Relaxed point defects in GaN (P63mc)

Each is one defect in a periodic cell, named by the atoms that it adds and removes. Nearby atoms may have rearranged, and its site needn't be the most stable one. Unless it was free, the lattice is the bulk crystal's, which may come from another functional.

Ga in place of one N atom (Ga37N35, charge +4), loosely relaxed in r2SCAN+rVV10:
72
Lattice="9.5286 0 0 4.7643 8.252 0 0 0 10.3463" pbc="T T T"
Ga 4.793 4.602 0.017
Ga 7.93 4.582 0.037
Ga 6.345 7.33 0.036
Ga 9.521 7.333 0.015
Ga 10.298 2.306 1.133
N 6.358 1.849 1.945
N 3.118 1.852 1.945
N 11.099 4.51 1.941
N 12.719 7.329 1.947
N 4.758 4.582 1.959
N 7.92 4.594 1.981
N 6.348 7.316 1.981
N 9.521 7.328 1.957
Ga 4.775 0.896 2.595
Ga 3.211 3.685 2.649
Ga 6.332 3.683 2.622
Ga 4.768 6.395 2.621
Ga 7.942 6.423 2.629
Ga 11.104 6.432 2.594
Ga 7.806 0.839 2.653
Ga 1.782 0.737 2.803
Ga 9.461 3.945 2.824
N 4.749 0.913 4.522
N 6.355 3.682 4.549
N 4.777 6.412 4.548
N 11.106 6.405 4.522
N 7.948 0.92 4.56
N 3.181 3.672 4.567
N 7.94 6.418 4.566
N 1.587 0.914 4.655
N 9.524 3.672 4.668
Ga 6.315 1.862 5.149
Ga 12.709 7.288 5.147
Ga 9.514 1.824 5.23
Ga 3.213 1.86 5.214
Ga 4.772 4.59 5.206
Ga 7.893 4.608 5.247
Ga 11.159 4.604 5.223
Ga 6.348 7.287 5.236
Ga 9.527 7.335 5.191
N 6.287 1.859 7.078
N 4.773 4.587 7.144
N 9.52 7.33 7.136
N 12.694 7.263 7.076
N 3.188 1.852 7.15
N 7.923 4.592 7.184
N 11.138 4.584 7.159
N 6.351 7.313 7.174
N 9.494 1.811 7.271
Ga 7.74 0.799 7.606
Ga 1.681 0.872 7.682
Ga 9.538 3.763 7.69
Ga 4.756 0.903 7.766
Ga 3.206 3.681 7.78
Ga 6.335 3.664 7.791
Ga 4.754 6.404 7.787
Ga 7.946 6.422 7.811
Ga 11.1 6.418 7.767
Ga 9.358 1.723 9.332
N 7.787 0.827 9.592
N 4.758 0.903 9.715
N 3.204 3.684 9.725
N 6.37 3.662 9.733
N 4.767 6.437 9.73
N 11.1 6.422 9.715
N 1.539 0.983 9.823
N 9.562 3.583 9.836
N 7.937 6.416 9.752
Ga 6.332 1.841 10.34
Ga 3.253 1.861 10.309
Ga 11.183 4.641 10.306
Ga 12.7 7.313 10.343

Ga in place of one N atom (Ga37N35, charge -2), loosely relaxed in r2SCAN+rVV10:
72
Lattice="9.5286 0 0 4.7643 8.252 0 0 0 10.3463" pbc="T T T"
Ga 3.158 1.821 0.01
Ga 6.385 1.822 0.012
Ga 4.773 4.594 0.038
Ga 7.976 4.577 0.014
Ga 11.096 4.58 0.011
Ga 9.533 7.34 0.012
Ga 6.359 7.38 0.015
Ga 12.709 7.379 0.013
N 3.265 1.831 1.946
N 6.264 1.831 1.947
Ga 9.524 1.811 1.897
N 11.153 4.654 1.946
N 12.654 7.259 1.948
N 4.771 4.59 1.972
N 7.913 4.648 1.95
N 6.401 7.272 1.951
N 9.528 7.332 1.961
Ga 4.764 0.905 2.594
Ga 3.163 3.659 2.565
Ga 6.377 3.656 2.569
Ga 7.948 6.417 2.593
Ga 11.106 6.417 2.595
Ga 4.766 6.45 2.569
Ga 1.75 0.837 2.693
Ga 7.777 0.825 2.687
Ga 9.537 3.828 2.681
N 4.77 0.912 4.543
N 3.185 3.674 4.528
N 6.356 3.673 4.531
N 4.769 6.42 4.531
N 7.953 6.424 4.544
N 11.115 6.424 4.544
N 1.669 0.878 4.663
N 7.874 0.879 4.661
N 9.535 3.751 4.655
Ga 9.534 1.835 5.038
Ga 3.215 1.854 5.196
Ga 6.326 1.854 5.195
Ga 4.77 4.59 5.169
Ga 7.919 4.607 5.194
Ga 11.152 4.606 5.195
Ga 6.361 7.303 5.195
Ga 9.534 7.338 5.189
Ga 12.707 7.303 5.196
N 9.527 1.832 7.048
N 3.211 1.858 7.123
N 6.318 1.858 7.122
N 4.765 4.584 7.13
N 7.904 4.601 7.122
N 11.154 4.599 7.123
N 6.35 7.293 7.123
N 9.529 7.335 7.135
N 12.708 7.293 7.124
Ga 1.606 0.906 7.648
Ga 9.528 3.687 7.649
Ga 7.921 0.906 7.651
Ga 4.764 0.919 7.793
Ga 3.184 3.671 7.794
Ga 6.347 3.671 7.793
Ga 4.765 6.412 7.793
Ga 7.939 6.417 7.794
Ga 11.118 6.416 7.793
N 1.662 0.887 9.553
N 7.884 0.89 9.556
N 9.535 3.755 9.552
N 4.771 0.92 9.72
N 3.183 3.674 9.734
N 6.36 3.673 9.732
N 4.77 6.429 9.733
N 7.946 6.426 9.722
N 11.122 6.427 9.72
Ga 9.538 1.849 10.067

Ga in place of one N atom (Ga37N35, charge +3, atomic moments summing to 0.7 μB), loosely relaxed in r2SCAN+rVV10:
72
Lattice="9.5286 0 0 4.7643 8.252 0 0 0 10.3463" pbc="T T T"
Ga 4.766 4.577 0.014
Ga 7.913 4.585 0.043
Ga 11.155 4.583 0.029
Ga 9.539 7.333 0.014
Ga 12.712 7.302 0.003
Ga 9.613 2.298 1.341
N 3.176 1.858 1.944
N 6.372 1.876 1.949
N 6.339 7.332 1.942
N 4.739 4.59 1.955
N 11.094 4.59 1.992
N 7.875 4.679 1.988
N 9.532 7.358 1.958
N 12.714 7.354 1.956
Ga 1.714 0.827 2.633
Ga 4.773 0.924 2.591
Ga 3.175 3.69 2.627
Ga 6.324 3.714 2.625
Ga 4.764 6.408 2.596
Ga 7.931 6.49 2.615
Ga 11.108 6.457 2.615
Ga 7.786 0.846 2.695
Ga 9.44 4.046 2.871
N 4.776 0.923 4.52
N 4.765 6.416 4.527
N 1.58 0.931 4.552
N 7.951 0.932 4.589
N 3.171 3.689 4.555
N 6.353 3.692 4.559
N 7.956 6.431 4.553
N 11.115 6.424 4.551
N 9.52 3.713 4.713
Ga 9.537 1.844 5.214
Ga 3.211 1.862 5.151
Ga 6.324 1.873 5.18
Ga 4.761 4.595 5.199
Ga 11.159 4.617 5.25
Ga 6.347 7.306 5.156
Ga 12.716 7.304 5.176
Ga 9.536 7.353 5.199
Ga 7.887 4.628 5.262
N 3.224 1.847 7.081
N 6.324 1.85 7.109
N 4.762 4.572 7.14
N 6.364 7.259 7.084
N 9.533 7.327 7.144
N 12.699 7.273 7.107
N 7.928 4.572 7.199
N 11.125 4.571 7.192
N 9.542 1.785 7.265
Ga 1.754 0.808 7.614
Ga 7.807 0.825 7.65
Ga 9.526 3.711 7.718
Ga 4.771 0.907 7.774
Ga 3.195 3.654 7.787
Ga 6.33 3.662 7.8
Ga 4.768 6.394 7.77
Ga 7.957 6.409 7.795
Ga 11.108 6.408 7.798
Ga 9.58 1.612 9.398
N 1.73 0.81 9.582
N 7.885 0.85 9.64
N 4.791 0.909 9.72
N 3.179 3.652 9.731
N 6.359 3.66 9.738
N 4.774 6.412 9.716
N 7.975 6.384 9.731
N 11.114 6.389 9.741
N 9.536 3.52 9.909
Ga 3.208 1.824 10.329
Ga 6.361 1.835 10.338
Ga 6.375 7.289 10.343

Ga in place of one N atom (Ga37N35, charge +1, atomic moments summing to 2.2 μB), loosely relaxed in r2SCAN+rVV10:
72
Lattice="9.5286 0 0 4.7643 8.252 0 0 0 10.3463" pbc="T T T"
Ga 4.77 4.589 0.013
Ga 9.534 7.339 0.004
Ga 9.53 1.84 1.824
N 3.224 1.839 1.945
N 6.307 1.84 1.944
N 7.919 4.621 1.946
N 11.146 4.622 1.944
N 6.373 7.298 1.947
N 12.689 7.293 1.946
N 4.768 4.586 1.954
N 9.53 7.334 1.955
Ga 4.766 0.905 2.598
Ga 3.186 3.673 2.589
Ga 6.352 3.674 2.59
Ga 4.769 6.414 2.59
Ga 7.948 6.423 2.594
Ga 11.109 6.425 2.597
Ga 1.828 0.781 2.723
Ga 7.708 0.782 2.721
Ga 9.531 3.95 2.725
N 4.77 0.915 4.536
N 3.184 3.673 4.531
N 6.355 3.673 4.533
N 4.77 6.418 4.532
N 7.951 6.425 4.536
N 11.118 6.424 4.536
N 1.628 0.899 4.623
N 7.912 0.9 4.622
N 9.533 3.713 4.623
Ga 9.534 1.838 5.157
Ga 3.215 1.859 5.2
Ga 6.325 1.859 5.2
Ga 4.769 4.588 5.182
Ga 7.909 4.608 5.2
Ga 11.158 4.607 5.201
Ga 6.356 7.298 5.199
Ga 9.534 7.339 5.191
Ga 12.712 7.299 5.199
N 3.2 1.848 7.124
N 6.328 1.849 7.125
N 9.528 1.833 7.13
N 4.764 4.583 7.13
N 7.914 4.598 7.125
N 11.142 4.597 7.126
N 6.352 7.303 7.124
N 9.529 7.334 7.133
N 12.707 7.304 7.124
Ga 1.63 0.89 7.671
Ga 7.899 0.891 7.673
Ga 9.527 3.716 7.671
Ga 4.765 0.913 7.781
Ga 3.184 3.671 7.781
Ga 6.345 3.672 7.782
Ga 4.765 6.408 7.781
Ga 7.944 6.42 7.783
Ga 11.114 6.42 7.781
N 1.648 0.888 9.616
N 7.897 0.892 9.617
N 9.533 3.736 9.615
N 4.771 0.918 9.719
N 3.18 3.67 9.726
N 6.361 3.671 9.726
N 4.77 6.424 9.726
N 7.948 6.424 9.721
N 11.121 6.425 9.72
Ga 9.538 1.84 9.863
Ga 3.183 1.833 10.337
Ga 6.359 1.834 10.337
Ga 7.949 4.59 10.342
Ga 11.119 4.591 10.337
Ga 6.36 7.341 10.343
Ga 12.708 7.342 10.339

Ga in place of one N atom (Ga37N35, charge -1, atomic moments summing to 0.8 μB), loosely relaxed in r2SCAN+rVV10:
72
Lattice="9.5286 0 0 4.7643 8.252 0 0 0 10.3463" pbc="T T T"
Ga 3.162 1.82 0.001
Ga 4.769 4.588 0.025
Ga 7.971 4.586 0.003
Ga 11.097 4.585 0.002
Ga 9.537 7.342 0.007
Ga 6.364 7.367 0.003
Ga 12.717 7.374 -0.001
Ga 9.536 1.835 1.86
N 7.887 4.662 1.941
N 6.394 7.241 1.94
N 12.678 7.287 1.949
N 3.207 1.813 1.954
N 6.313 1.828 1.951
N 4.746 4.568 1.962
N 11.121 4.628 1.952
N 9.535 7.339 1.957
Ga 4.76 0.911 2.589
Ga 3.146 3.652 2.576
Ga 6.359 3.671 2.572
Ga 4.769 6.416 2.571
Ga 7.957 6.424 2.594
Ga 11.109 6.416 2.59
Ga 1.721 0.756 2.71
Ga 7.767 0.8 2.743
Ga 9.471 3.859 2.702
N 4.778 0.919 4.535
N 3.181 3.672 4.529
N 6.355 3.676 4.528
N 4.771 6.415 4.527
N 7.957 6.431 4.541
N 11.123 6.432 4.537
N 1.658 0.882 4.655
N 7.897 0.891 4.661
N 9.533 3.75 4.654
Ga 9.546 1.848 5.089
Ga 3.217 1.854 5.193
Ga 6.327 1.862 5.201
Ga 4.766 4.586 5.174
Ga 7.913 4.614 5.199
Ga 11.152 4.614 5.194
Ga 6.36 7.298 5.2
Ga 9.539 7.343 5.189
Ga 12.716 7.3 5.203
N 9.534 1.837 7.072
N 3.213 1.856 7.119
N 6.327 1.856 7.124
N 4.764 4.583 7.131
N 7.904 4.604 7.121
N 11.155 4.604 7.12
N 6.351 7.294 7.122
N 9.534 7.338 7.135
N 12.712 7.301 7.126
Ga 9.53 3.702 7.649
Ga 1.617 0.902 7.65
Ga 7.925 0.908 7.661
Ga 4.768 0.92 7.792
Ga 3.181 3.67 7.789
Ga 6.347 3.673 7.79
Ga 4.767 6.41 7.791
Ga 7.944 6.42 7.79
Ga 11.121 6.419 7.792
N 1.669 0.881 9.556
N 7.899 0.895 9.573
N 9.536 3.763 9.554
N 4.779 0.925 9.727
N 3.177 3.67 9.733
N 6.361 3.674 9.731
N 4.773 6.424 9.731
N 7.953 6.429 9.717
N 11.13 6.431 9.726
Ga 9.557 1.857 10.016
Ga 6.39 1.827 10.344
